Relaxed structures from a DFT study of ZrCl4 adsorbed on 4H-SiC(0001), with one H on each top Si atom

They can include metastable forms and reference structures, such as a clean host or a free molecule. Learned potentials proposed many of the starting structures, and made any amorphous part.

A slab (C48Cl4H24Si48Zr), relaxed in r2SCAN+rVV10 with the first 36 atoms held:
125
Lattice="10.6518 0 0 -5.3259 9.2248 0 0 0 32" pbc="T T F"
H 0 0 5
H 5.326 0 5
H 2.663 1.537 5
H 7.989 1.537 5
H 0 3.075 5
H 5.326 3.075 5
H -2.663 4.612 5
H 2.663 4.612 5
H 0 6.15 5
H 5.326 6.15 5
H -2.663 7.687 5
H 2.663 7.687 5
C 0 0 6.098
C 5.326 0 6.098
C 2.663 1.537 6.098
C 7.989 1.537 6.098
C 0 3.075 6.098
C 5.326 3.075 6.098
C -2.663 4.612 6.098
C 2.663 4.612 6.098
C 0 6.15 6.098
C 5.326 6.15 6.098
C -2.663 7.687 6.098
C 2.663 7.687 6.098
Si 3.551 0 6.729
Si 8.877 0 6.729
Si 0.888 1.537 6.729
Si 6.213 1.537 6.729
Si -1.775 3.075 6.729
Si 3.551 3.075 6.729
Si 0.888 4.612 6.729
Si 6.213 4.612 6.729
Si -1.775 6.15 6.729
Si 3.551 6.15 6.729
Si -4.438 7.687 6.729
Si 0.888 7.687 6.729
C 3.551 0 8.617
C 8.877 0 8.617
C 0.888 1.537 8.617
C 6.214 1.537 8.617
C -1.775 3.075 8.617
C 3.551 3.075 8.617
C 0.888 4.612 8.617
C 6.214 4.612 8.617
C -1.775 6.15 8.617
C 3.551 6.15 8.617
C -4.438 7.687 8.617
C 0.888 7.687 8.617
Si 0 0 9.246
Si 5.326 0 9.246
Si 2.663 1.537 9.245
Si 7.989 1.537 9.245
Si 0 3.075 9.246
Si 5.326 3.075 9.246
Si -2.663 4.612 9.246
Si 2.663 4.612 9.246
Si 0 6.15 9.246
Si 5.326 6.15 9.246
Si -2.663 7.687 9.246
Si 2.663 7.687 9.246
C 0 0 11.129
C 5.326 0 11.129
C 2.663 1.537 11.128
C 7.989 1.538 11.128
C 0 3.075 11.129
C 5.326 3.075 11.129
C -2.662 4.612 11.129
C 2.663 4.612 11.129
C 0 6.15 11.13
C 5.326 6.15 11.129
C -2.662 7.687 11.129
C 2.663 7.687 11.129
Si 1.776 0 11.764
Si 7.102 0 11.763
Si -0.887 1.537 11.764
Si 4.439 1.538 11.764
Si 1.776 3.074 11.763
Si 7.101 3.075 11.764
Si -0.887 4.612 11.764
Si 4.439 4.612 11.764
Si -3.551 6.15 11.763
Si 1.776 6.15 11.764
Si -0.887 7.687 11.764
Si 4.439 7.687 11.764
C 1.776 0 13.656
C 7.102 0.001 13.654
C -0.887 1.537 13.655
C 4.439 1.538 13.655
C 1.776 3.074 13.654
C 7.102 3.075 13.655
C -0.887 4.612 13.659
C 4.439 4.612 13.655
C -3.551 6.15 13.654
C 1.776 6.15 13.658
C -0.887 7.687 13.658
C 4.439 7.687 13.655
Si 0 0 14.273
Si 5.328 0.002 14.272
Si 2.664 1.537 14.273
Si 7.99 1.538 14.273
Si 0.002 3.073 14.272
Si 5.326 3.075 14.273
Si 2.664 4.61 14.272
Si 7.987 4.613 14.273
Si 0.001 6.15 14.269
Si 5.326 6.15 14.273
Si -2.665 7.686 14.273
Si 2.664 7.689 14.272
H 0 0 15.764
H 5.334 0.004 15.761
H 2.664 1.537 15.764
H 7.99 1.538 15.764
H 0.008 3.07 15.761
H 5.326 3.075 15.764
H 2.663 4.603 15.761
H 7.982 4.617 15.762
H 0.001 6.15 15.765
H 5.325 6.15 15.764
H -2.67 7.683 15.762
H 2.663 7.696 15.761
Cl -1.078 4.239 18.4
Cl 2.233 6.147 18.405
Cl -1.074 8.062 18.406
Zr 0.026 6.148 19.136
Cl 0.027 6.144 21.456

A slab (C48Cl4H24Si48Zr), relaxed in r2SCAN+rVV10 with the first 36 atoms held:
125
Lattice="10.6518 0 0 -5.3259 9.2248 0 0 0 32" pbc="T T F"
H 0 0 5
H 5.326 0 5
H 2.663 1.537 5
H 7.989 1.537 5
H 0 3.075 5
H 5.326 3.075 5
H -2.663 4.612 5
H 2.663 4.612 5
H 0 6.15 5
H 5.326 6.15 5
H -2.663 7.687 5
H 2.663 7.687 5
C 0 0 6.098
C 5.326 0 6.098
C 2.663 1.537 6.098
C 7.989 1.537 6.098
C 0 3.075 6.098
C 5.326 3.075 6.098
C -2.663 4.612 6.098
C 2.663 4.612 6.098
C 0 6.15 6.098
C 5.326 6.15 6.098
C -2.663 7.687 6.098
C 2.663 7.687 6.098
Si 3.551 0 6.729
Si 8.877 0 6.729
Si 0.888 1.537 6.729
Si 6.213 1.537 6.729
Si -1.775 3.075 6.729
Si 3.551 3.075 6.729
Si 0.888 4.612 6.729
Si 6.213 4.612 6.729
Si -1.775 6.15 6.729
Si 3.551 6.15 6.729
Si -4.438 7.687 6.729
Si 0.888 7.687 6.729
C 3.551 0 8.617
C 8.877 0 8.617
C 0.888 1.537 8.617
C 6.214 1.537 8.617
C -1.775 3.075 8.617
C 3.551 3.075 8.617
C 0.888 4.612 8.617
C 6.214 4.612 8.617
C -1.775 6.15 8.617
C 3.551 6.15 8.617
C -4.438 7.687 8.617
C 0.888 7.687 8.617
Si 0 0 9.246
Si 5.326 0 9.246
Si 2.663 1.537 9.246
Si 7.989 1.537 9.246
Si 0 3.075 9.246
Si 5.326 3.075 9.246
Si -2.663 4.612 9.246
Si 2.663 4.612 9.246
Si 0 6.15 9.246
Si 5.326 6.15 9.246
Si -2.663 7.687 9.246
Si 2.663 7.687 9.246
C 0 0 11.129
C 5.327 0 11.129
C 2.663 1.537 11.129
C 7.989 1.537 11.129
C 0 3.075 11.129
C 5.326 3.075 11.129
C -2.663 4.612 11.129
C 2.663 4.612 11.129
C 0 6.15 11.129
C 5.327 6.149 11.129
C -2.663 7.687 11.129
C 2.663 7.687 11.129
Si 1.776 0 11.763
Si 7.102 0 11.764
Si -0.887 1.537 11.763
Si 4.438 1.537 11.764
Si 1.776 3.075 11.764
Si 7.102 3.075 11.764
Si -0.887 4.612 11.763
Si 4.438 4.612 11.764
Si -3.55 6.15 11.764
Si 1.776 6.15 11.763
Si -0.887 7.688 11.763
Si 4.439 7.687 11.763
C 1.777 -0.001 13.655
C 7.102 0 13.657
C -0.887 1.537 13.656
C 4.438 1.537 13.655
C 1.776 3.075 13.657
C 7.101 3.075 13.656
C -0.887 4.612 13.656
C 4.438 4.612 13.655
C -3.55 6.149 13.657
C 1.776 6.15 13.655
C -0.887 7.688 13.655
C 4.439 7.686 13.655
Si 5.326 0 14.273
Si 2.663 1.537 14.273
Si 7.989 1.538 14.271
Si 0 3.075 14.271
Si 5.325 3.075 14.271
Si -2.662 4.612 14.271
Si 2.663 4.613 14.273
Si 5.326 6.149 14.273
Si 0.001 6.151 14.271
Si -2.662 7.687 14.273
Si 2.664 7.687 14.273
Si -5.324 9.223 14.271
H 5.327 0.001 15.764
H 2.662 1.537 15.764
H 7.99 1.54 15.763
H -0.002 3.074 15.762
H 5.319 3.074 15.76
H -2.66 4.611 15.763
H 2.662 4.613 15.764
H 5.327 6.148 15.764
H 0.004 6.157 15.759
H -2.661 7.686 15.764
H 2.665 7.688 15.764
H -5.321 9.218 15.759
Cl 6.7 3.123 18.444
Cl -0.608 4.944 18.446
Cl 9.949 1.137 18.454
Zr -1.756 3.07 19.203
Cl -1.761 3.076 21.525

A slab (C48Cl4H24Si48Zr), relaxed in r2SCAN+rVV10 with the first 36 atoms held:
125
Lattice="10.6518 0 0 -5.3259 9.2248 0 0 0 32" pbc="T T F"
H 0 0 5
H 5.326 0 5
H 2.663 1.537 5
H 7.989 1.537 5
H 0 3.075 5
H 5.326 3.075 5
H -2.663 4.612 5
H 2.663 4.612 5
H 0 6.15 5
H 5.326 6.15 5
H -2.663 7.687 5
H 2.663 7.687 5
C 0 0 6.098
C 5.326 0 6.098
C 2.663 1.537 6.098
C 7.989 1.537 6.098
C 0 3.075 6.098
C 5.326 3.075 6.098
C -2.663 4.612 6.098
C 2.663 4.612 6.098
C 0 6.15 6.098
C 5.326 6.15 6.098
C -2.663 7.687 6.098
C 2.663 7.687 6.098
Si 3.551 0 6.729
Si 8.877 0 6.729
Si 0.888 1.537 6.729
Si 6.213 1.537 6.729
Si -1.775 3.075 6.729
Si 3.551 3.075 6.729
Si 0.888 4.612 6.729
Si 6.213 4.612 6.729
Si -1.775 6.15 6.729
Si 3.551 6.15 6.729
Si -4.438 7.687 6.729
Si 0.888 7.687 6.729
C 3.551 0 8.617
C 8.877 0 8.617
C 0.888 1.537 8.617
C 6.214 1.537 8.617
C -1.775 3.075 8.617
C 3.551 3.075 8.617
C 0.888 4.612 8.617
C 6.214 4.612 8.617
C -1.775 6.15 8.617
C 3.551 6.15 8.617
C -4.438 7.687 8.617
C 0.888 7.687 8.617
Si 0 0 9.246
Si 5.326 0 9.246
Si 2.663 1.537 9.246
Si 7.989 1.537 9.246
Si 0 3.075 9.246
Si 5.326 3.075 9.246
Si -2.663 4.612 9.246
Si 2.663 4.612 9.246
Si 0 6.15 9.246
Si 5.326 6.15 9.246
Si -2.663 7.687 9.246
Si 2.663 7.687 9.246
C 0 0 11.129
C 5.326 0 11.129
C 2.663 1.537 11.129
C 7.989 1.537 11.129
C 0 3.075 11.129
C 5.326 3.075 11.129
C -2.663 4.612 11.129
C 2.663 4.612 11.129
C 0 6.15 11.129
C 5.326 6.15 11.129
C -2.663 7.687 11.129
C 2.663 7.687 11.129
Si 1.776 0 11.764
Si 7.101 0 11.765
Si -0.887 1.537 11.764
Si 4.439 1.537 11.764
Si 1.776 3.075 11.763
Si 7.102 3.075 11.764
Si -0.887 4.612 11.764
Si 4.439 4.612 11.764
Si -3.55 6.15 11.765
Si 1.776 6.15 11.764
Si -0.888 7.688 11.764
Si 4.438 7.687 11.764
C 1.776 0 13.656
C 7.101 0 13.658
C -0.887 1.537 13.656
C 4.439 1.538 13.656
C 1.776 3.075 13.655
C 7.103 3.075 13.655
C -0.887 4.612 13.656
C 4.439 4.612 13.656
C -3.55 6.15 13.657
C 1.776 6.149 13.657
C -0.888 7.688 13.655
C 4.438 7.686 13.655
Si 5.326 0 14.274
Si 2.663 1.537 14.271
Si 7.99 1.538 14.274
Si 0.001 3.075 14.271
Si 5.328 3.075 14.272
Si -2.662 4.612 14.274
Si 2.663 4.612 14.271
Si 5.326 6.15 14.274
Si -0.001 6.151 14.272
Si -2.663 7.688 14.274
Si 2.663 7.687 14.274
Si 5.326 9.223 14.272
H 5.324 0.001 15.765
H 2.66 1.539 15.762
H 7.991 1.539 15.765
H 0.003 3.077 15.762
H 5.333 3.076 15.76
H -2.661 4.61 15.764
H 2.664 4.609 15.762
H 5.324 6.149 15.764
H -0.004 6.156 15.76
H -2.662 7.69 15.764
H 2.664 7.685 15.765
H 5.324 9.218 15.76
Cl 0.593 1.228 18.471
Cl 3.975 2.971 18.472
Cl 0.774 5.029 18.471
Zr 1.781 3.076 19.23
Cl 1.78 3.077 21.552
